Relaxed point defects in NaYS4 (P4/nbm)

Each is one defect in a periodic cell, named by the atoms that it adds and removes. Nearby atoms may have rearranged, and its site needn't be the most stable one. Unless it was free, the lattice is the bulk crystal's, which may come from another functional.

S in place of one Y atom (Na8S33Y7, charge -3), relaxed in r2SCAN+rVV10:
48
Lattice="5.845 5.845 -7.1494 5.845 -5.845 -7.1494 -5.845 5.845 -7.1494" pbc="T T T"
S 6.641 4.92 -20.01
Y 4.508 4.563 -17.879
S 3.68 2.279 -16.25
S 2.227 5.098 -16.239
S 6.603 3.617 -16.147
S 3.558 8.087 -16.14
S 4.962 6.569 -15.924
Na 7.31 1.519 -14.298
Na 4.337 4.378 -14.271
Na 1.484 7.217 -14.311
Na 1.469 1.603 -14.034
S -0.969 2.406 -12.605
S 3.777 0.668 -12.484
S 9.406 0.797 -12.469
S 6.553 -0.755 -12.357
S 5.176 2.21 -12.405
S 2.268 3.734 -12.429
S 0.735 5.154 -12.391
S -0.742 8.091 -12.363
S 6.492 5.155 -12.316
S 3.691 6.552 -12.32
S 0.723 0.243 -11.241
Y 4.343 -1.39 -10.715
Y 7.312 1.49 -10.731
Y -1.414 4.345 -10.711
Y 4.33 4.342 -10.706
Y 1.47 7.318 -10.715
S 3.69 -3.632 -9.085
S 6.53 -2.178 -9.09
S 6.56 3.702 -9.063
S -3.603 5.149 -9.082
S 2.167 5.161 -9.056
S 5.124 6.518 -9.075
S -0.737 6.583 -9.088
S 5.164 0.759 -9.05
S 3.693 2.239 -9.035
S 0.673 3.692 -9.017
S 2.341 -0.879 -8.838
Na 1.478 1.459 -7.4
Na 4.209 4.326 -7.19
Na -1.354 4.43 -7.167
Na 4.399 -1.378 -7.142
S -3.511 3.513 -5.398
S 2.191 -2.105 -5.189
S 3.669 0.702 -5.187
S -0.708 2.244 -5.165
S 2.264 3.677 -5.18
Y 1.474 1.478 -3.554

S in place of one Y atom (Na8S33Y7, charge -5), loosely relaxed in r2SCAN+rVV10:
48
Lattice="5.845 5.845 -7.1494 5.845 -5.845 -7.1494 -5.845 5.845 -7.1494" pbc="T T T"
Y 4.463 4.491 -17.813
S 3.612 2.252 -16.212
S 2.194 5.109 -16.189
S 3.617 8.058 -16.167
S 6.571 3.586 -16.012
S 5.023 6.53 -15.962
Na 7.288 1.466 -14.279
Na 1.387 7.371 -14.262
Na 4.324 4.391 -14.223
Na 1.551 1.773 -14.143
S 1.193 -0.705 -13.112
S -0.94 2.385 -12.621
S 3.741 0.703 -12.451
S 9.408 0.792 -12.453
S 6.579 -0.76 -12.352
S 2.198 3.791 -12.414
S 0.698 5.269 -12.413
S 5.159 2.19 -12.306
S 7.867 3.556 -12.302
S 6.364 4.998 -12.275
S 3.683 6.557 -12.313
S -0.39 8.494 -12.184
S 0.729 0.1 -11.332
Y 4.356 -1.397 -10.752
Y -1.523 4.394 -10.848
Y 1.447 7.464 -10.765
Y 7.288 1.448 -10.699
Y 4.261 4.31 -10.665
S 3.738 -3.613 -9.085
S 6.505 -2.173 -9.09
S 6.526 3.632 -9.06
S 0.62 3.76 -9.061
S -3.615 5.053 -9.114
S 2.141 5.206 -9.05
S 5.128 6.484 -9.08
S -0.806 6.562 -9.105
S 5.099 0.735 -9.032
S 3.642 2.23 -8.99
S 2.344 -0.942 -8.825
Na 1.513 1.406 -7.329
Na -1.314 4.521 -7.212
Na 4.369 -1.341 -7.112
Na 4.409 4.274 -7.077
S -3.29 3.62 -5.529
S 3.358 0.489 -5.238
S -0.64 2.178 -5.173
S 2.257 3.621 -5.188
Y 1.511 1.352 -3.645

S in place of one Y atom (Na8S33Y7, charge -2, atomic moments summing to 0.7 μB), relaxed in r2SCAN+rVV10:
48
Lattice="5.845 5.845 -7.1494 5.845 -5.845 -7.1494 -5.845 5.845 -7.1494" pbc="T T T"
S 6.619 4.881 -19.935
Y 4.478 4.562 -17.862
S 3.679 2.28 -16.243
S 6.585 3.63 -16.181
S 2.224 5.098 -16.226
S 3.556 8.091 -16.14
S 4.94 6.559 -15.926
Na 7.285 1.506 -14.305
Na 4.336 4.362 -14.265
Na 1.458 7.23 -14.308
Na 1.547 1.596 -14.117
S 3.775 0.683 -12.481
S 9.405 0.814 -12.462
S -0.885 2.35 -12.535
S 6.577 -0.729 -12.359
S 5.173 2.22 -12.404
S 2.236 3.73 -12.426
S 0.731 5.172 -12.407
S -0.744 8.075 -12.354
S 6.538 5.149 -12.344
S 3.697 6.554 -12.335
S 0.746 0.347 -11.283
Y 4.366 -1.386 -10.72
Y 7.29 1.487 -10.696
Y 4.328 4.334 -10.699
Y -1.419 4.378 -10.685
Y 1.463 7.307 -10.703
S 3.684 -3.63 -9.081
S 6.53 -2.18 -9.087
S 2.159 5.147 -9.06
S -3.609 5.154 -9.067
S 5.114 6.518 -9.068
S -0.735 6.589 -9.076
S 5.152 0.752 -9.043
S 3.689 2.237 -9.04
S 0.668 3.681 -9.034
S 6.55 3.713 -9.05
S 2.314 -0.854 -8.916
Na 1.476 1.461 -7.402
Na 4.394 -1.408 -7.159
Na 4.199 4.312 -7.197
Na -1.341 4.431 -7.16
S -3.498 3.513 -5.379
S 2.193 -2.148 -5.197
S 3.655 0.706 -5.193
S -0.69 2.232 -5.182
S 2.273 3.686 -5.173
Y 1.479 1.48 -3.549

S in place of one Y atom (Na8S33Y7, charge -4, atomic moments summing to 0.7 μB), loosely relaxed in r2SCAN+rVV10:
48
Lattice="5.845 5.845 -7.1494 5.845 -5.845 -7.1494 -5.845 5.845 -7.1494" pbc="T T T"
Y 4.437 4.505 -17.824
S 3.634 2.256 -16.215
S 2.199 5.109 -16.198
S 3.598 8.065 -16.163
S 6.584 3.59 -16.067
S 5.006 6.541 -15.967
Na 7.302 1.492 -14.285
Na 1.409 7.32 -14.288
Na 4.352 4.395 -14.237
Na 1.532 1.718 -14.106
S 1.068 -0.78 -13.047
S -0.942 2.379 -12.613
S 3.742 0.696 -12.463
S 9.404 0.789 -12.456
S 6.562 -0.75 -12.352
S 5.166 2.199 -12.352
S 2.228 3.77 -12.419
S 0.714 5.222 -12.406
S 7.945 3.633 -12.325
S 6.433 5.07 -12.297
S 3.689 6.556 -12.315
S -0.535 8.328 -12.273
S 0.697 0.117 -11.287
Y -1.463 4.363 -10.788
Y 4.345 -1.392 -10.738
Y 7.297 1.47 -10.719
Y 4.295 4.326 -10.686
Y 1.451 7.395 -10.739
S 3.718 -3.621 -9.084
S 6.514 -2.177 -9.086
S 6.548 3.66 -9.066
S -3.603 5.089 -9.11
S 2.153 5.191 -9.054
S 5.128 6.497 -9.075
S -0.776 6.57 -9.094
S 5.123 0.747 -9.041
S 3.662 2.237 -9.013
S 0.641 3.738 -9.036
S 2.34 -0.92 -8.828
Na 1.503 1.435 -7.353
Na -1.345 4.486 -7.191
Na 4.376 -1.359 -7.117
Na 4.341 4.293 -7.127
S -3.382 3.57 -5.466
S 3.484 0.59 -5.204
S -0.662 2.201 -5.165
S 2.244 3.644 -5.187
Y 1.487 1.411 -3.591

One Na vacancy (Na19S80Y20, charge -1), relaxed in r2SCAN+rVV10:
119
Lattice="0 0 -14.2989 5.845 11.6899 -7.1494 11.6899 -5.845 -7.1494" pbc="T T T"
S 15.327 6.577 -26.666
Y 16.081 4.386 -25.026
Y 13.15 7.309 -25.025
S 13.878 -0.716 -23.381
S 15.337 2.203 -23.369
S 12.414 3.642 -23.366
S 13.89 5.126 -23.361
S 10.967 6.559 -23.371
Na 10.227 4.384 -21.451
Na 13.15 7.312 -21.457
Na 10.275 -1.507 -21.448
Na 13.153 1.448 -21.442
Na 16.089 4.399 -21.447
S 10.946 -3.621 -19.538
S 8.039 -2.194 -19.53
S 12.422 -0.716 -19.512
S 9.491 0.718 -19.531
S 10.964 2.204 -19.525
S 8.045 3.646 -19.529
S 13.891 3.643 -19.531
S 6.564 5.125 -19.533
S 12.411 5.123 -19.531
S 9.491 6.566 -19.529
S 15.331 6.569 -19.536
S 5.114 8.041 -19.529
S 10.965 8.051 -19.532
S 8.034 9.483 -19.512
S 6.543 10.948 -19.537
Y 10.229 -1.471 -17.876
Y 7.305 1.459 -17.874
Y 13.153 1.462 -17.872
Y 4.38 4.373 -17.871
Y 10.227 4.385 -17.874
Y 16.076 4.396 -17.872
Y 7.302 7.305 -17.874
Y 13.15 7.309 -17.877
S 10.98 -5.114 -16.232
S 9.486 -3.648 -16.216
S 6.561 -2.199 -16.221
S 12.421 -2.215 -16.232
S 8.046 -0.725 -16.218
S 13.884 -0.719 -16.213
S 5.127 0.732 -16.233
S 10.969 0.721 -16.212
S 3.663 2.224 -16.207
S 9.488 2.199 -16.216
S 15.335 2.207 -16.218
S 6.57 3.648 -16.22
S 12.403 3.643 -16.219
S 8.052 5.125 -16.218
S 13.885 5.119 -16.219
S 5.12 6.562 -16.219
S 10.968 6.57 -16.218
S 9.486 8.048 -16.213
S 6.569 9.487 -16.216
Na 10.249 -1.483 -14.299
Na 4.333 -1.414 -14.301
Na 7.294 1.461 -14.296
Na 13.153 1.46 -14.292
Na 4.334 4.336 -14.298
Na 10.227 4.384 -14.301
Na 16.124 4.429 -14.302
Na 7.301 7.312 -14.299
Na 13.162 7.31 -14.307
S 10.982 -3.658 -12.365
S 8.054 -2.206 -12.384
S 6.572 -0.729 -12.381
S 12.413 -0.72 -12.381
S 3.665 0.7 -12.39
S 9.489 0.72 -12.384
S 5.129 2.191 -12.362
S 10.966 2.202 -12.379
S 8.046 3.647 -12.377
S 13.895 3.646 -12.382
S 2.223 3.665 -12.388
S 6.562 5.121 -12.382
S 12.41 5.121 -12.379
S 3.652 6.572 -12.381
S 9.49 6.567 -12.383
S 10.968 8.048 -12.384
S 5.127 8.055 -12.382
S 8.043 9.488 -12.384
S 6.58 10.984 -12.367
Y 1.46 1.461 -10.838
Y 4.382 -1.451 -10.728
Y 10.239 -1.464 -10.722
Y 7.306 1.458 -10.723
Y 13.153 1.462 -10.724
Y 4.373 4.382 -10.726
Y 10.228 4.384 -10.724
Y 7.303 7.306 -10.726
S 10.947 -5.145 -9.059
S 9.483 -3.654 -9.086
S 6.564 -2.197 -9.072
S 12.388 -2.181 -9.059
S 2.189 -0.708 -9.081
S 8.049 -0.723 -9.068
S 5.124 0.726 -9.065
S 10.963 0.727 -9.07
S 3.629 2.191 -9.082
S 9.488 2.21 -9.07
S 6.565 3.641 -9.063
S 8.041 5.125 -9.065
S 5.118 6.566 -9.071
S 9.491 8.042 -9.071
S 6.577 9.484 -9.086
Na 1.46 1.462 -7.153
Na 4.363 4.367 -7.152
Na 4.366 -1.441 -7.148
Na 7.306 1.459 -7.146
Na 7.301 7.324 -7.149
S 6.558 -0.716 -5.233
S 3.629 0.737 -5.218
S 5.124 2.2 -5.234
S 2.186 3.628 -5.216
S 3.638 6.558 -5.235
Y 4.372 -1.457 -3.573
Y 1.46 1.462 -3.461
S 2.222 -0.741 -1.909
